Relaxed surfaces of In17Sn12 (I-43m)

Miller indices refer to the conventional cell with roughly a = 11.8 Å. A slab's termination, or an adsorbate's site, needn't be the most stable one. Unless it was free, the lattice is the bulk crystal's, which may come from another functional.

A (110) slab with O added as an adsorbate (In17OSn12), relaxed in RPBE with the first 18 atoms held:
30
Lattice="10.3962 0 0 -3.4654 9.8017 0 0 0 21.2652" pbc="T T F"
In 7.31 0.137 6.11
In -2.308 6.938 6.11
Sn 5.49 4.883 6.52
Sn 2.774 6.804 6.52
In 2.317 3.277 6.627
In 8.574 3.294 6.622
In 0.248 9.182 6.622
In 0.373 0.528 6.807
Sn 5.358 2.086 7.834
Sn 0.181 5.747 7.834
Sn 5.481 7.752 7.907
In 8.063 0.952 9.383
Sn 2.724 1.105 9.383
Sn 0.134 2.936 9.383
In 7.184 4.78 9.383
In 3.585 5.07 9.383
In -1.791 7.919 9.383
In 2.112 8.367 9.383
Sn 5.418 2.192 10.91
Sn 0.054 5.793 10.915
Sn 5.533 7.528 10.865
In 0.33 0.455 11.91
In 2.212 3.239 12.053
Sn 2.64 6.864 12.145
In 0.274 9.286 12.122
In 8.643 3.353 12.407
In 7.349 0.138 12.529
Sn 5.448 4.854 12.509
In -2.196 7.057 13.047
O 7.402 5.004 13.31

A (110) slab with O added as an adsorbate (In17OSn12), relaxed in RPBE with the first 18 atoms held:
30
Lattice="10.3962 0 0 -3.4654 9.8017 0 0 0 21.2652" pbc="T T F"
In 7.31 0.137 6.11
In -2.308 6.938 6.11
Sn 5.49 4.883 6.52
Sn 2.774 6.804 6.52
In 2.317 3.277 6.627
In 8.574 3.294 6.622
In 0.248 9.182 6.622
In 0.373 0.528 6.807
Sn 5.358 2.086 7.834
Sn 0.181 5.747 7.834
Sn 5.481 7.752 7.907
In 8.063 0.952 9.383
Sn 2.724 1.105 9.383
Sn 0.134 2.936 9.383
In 7.184 4.78 9.383
In 3.585 5.07 9.383
In -1.791 7.919 9.383
In 2.112 8.367 9.383
Sn 5.323 2.025 10.91
Sn 5.708 7.686 10.867
Sn 0.195 5.831 11.051
In 0.32 0.672 11.953
In 2.344 3.307 12.097
Sn 2.886 6.812 12.147
In 0.102 9.188 12.105
Sn 5.473 4.812 12.204
In 8.484 3.267 12.312
In 7.328 0.094 12.58
O -1.098 5.301 12.636
In -2.427 6.94 13.309

A (110) slab with O added as an adsorbate (In17OSn12), relaxed in RPBE with the first 18 atoms held:
30
Lattice="10.3962 0 0 -3.4654 9.8017 0 0 0 21.2652" pbc="T T F"
In 7.31 0.137 6.11
In -2.308 6.938 6.11
Sn 5.49 4.883 6.52
Sn 2.774 6.804 6.52
In 2.317 3.277 6.627
In 8.574 3.294 6.622
In 0.248 9.182 6.622
In 0.373 0.528 6.807
Sn 5.358 2.086 7.834
Sn 0.181 5.747 7.834
Sn 5.481 7.752 7.907
In 8.063 0.952 9.383
Sn 2.724 1.105 9.383
Sn 0.134 2.936 9.383
In 7.184 4.78 9.383
In 3.585 5.07 9.383
In -1.791 7.919 9.383
In 2.112 8.367 9.383
Sn 5.417 2.064 10.924
Sn 0.213 5.694 10.918
Sn 5.403 7.979 10.86
In 2.437 3.297 12.092
Sn 5.551 4.919 12.136
In 0.303 9.18 12.073
Sn 2.817 6.772 12.178
In 0.423 0.731 12.335
In 8.559 3.56 12.342
In -2.326 7.159 12.588
In 7.252 0.255 13.041
O 8.992 1.605 13.183

A (110) slab with CO added as an adsorbate (CIn17OSn12), relaxed in RPBE with the first 18 atoms held:
31
Lattice="10.3962 0 0 -3.4654 9.8017 0 0 0 21.2652" pbc="T T F"
In 7.31 0.137 6.11
In -2.308 6.938 6.11
Sn 5.49 4.883 6.52
Sn 2.774 6.804 6.52
In 2.317 3.277 6.627
In 8.574 3.294 6.622
In 0.248 9.182 6.622
In 0.373 0.528 6.807
Sn 5.358 2.086 7.834
Sn 0.181 5.747 7.834
Sn 5.481 7.752 7.907
In 8.063 0.952 9.383
Sn 2.724 1.105 9.383
Sn 0.134 2.936 9.383
In 7.184 4.78 9.383
In 3.585 5.07 9.383
In -1.791 7.919 9.383
In 2.112 8.367 9.383
Sn 5.358 2.078 10.91
Sn 0.174 5.745 10.909
Sn 5.488 7.758 10.853
In 0.381 0.536 11.964
In 2.302 3.259 12.07
In 8.596 3.293 12.087
In 0.24 9.201 12.091
Sn 5.5 4.872 12.202
Sn 2.761 6.81 12.202
In 7.31 0.154 12.617
In -2.288 6.941 12.619
C 4.676 1.319 16.478
O 4.78 2.417 16.766

A (110) slab (In17Sn12), relaxed in RPBE with the first 18 atoms held:
29
Lattice="10.3962 0 0 -3.4654 9.8017 0 0 0 21.2652" pbc="T T F"
In 7.31 0.137 6.11
In -2.308 6.938 6.11
Sn 5.49 4.883 6.52
Sn 2.774 6.804 6.52
In 2.317 3.277 6.627
In 8.574 3.294 6.622
In 0.248 9.182 6.622
In 0.373 0.528 6.807
Sn 5.358 2.086 7.834
Sn 0.181 5.747 7.834
Sn 5.481 7.752 7.907
In 8.063 0.952 9.383
Sn 2.724 1.105 9.383
Sn 0.134 2.936 9.383
In 7.184 4.78 9.383
In 3.585 5.07 9.383
In -1.791 7.919 9.383
In 2.112 8.367 9.383
Sn 5.358 2.078 10.91
Sn 0.174 5.745 10.909
Sn 5.488 7.758 10.853
In 0.381 0.536 11.964
In 2.302 3.259 12.07
In 8.596 3.293 12.087
In 0.24 9.201 12.091
Sn 5.5 4.872 12.202
Sn 2.761 6.81 12.202
In 7.31 0.154 12.617
In -2.288 6.941 12.619
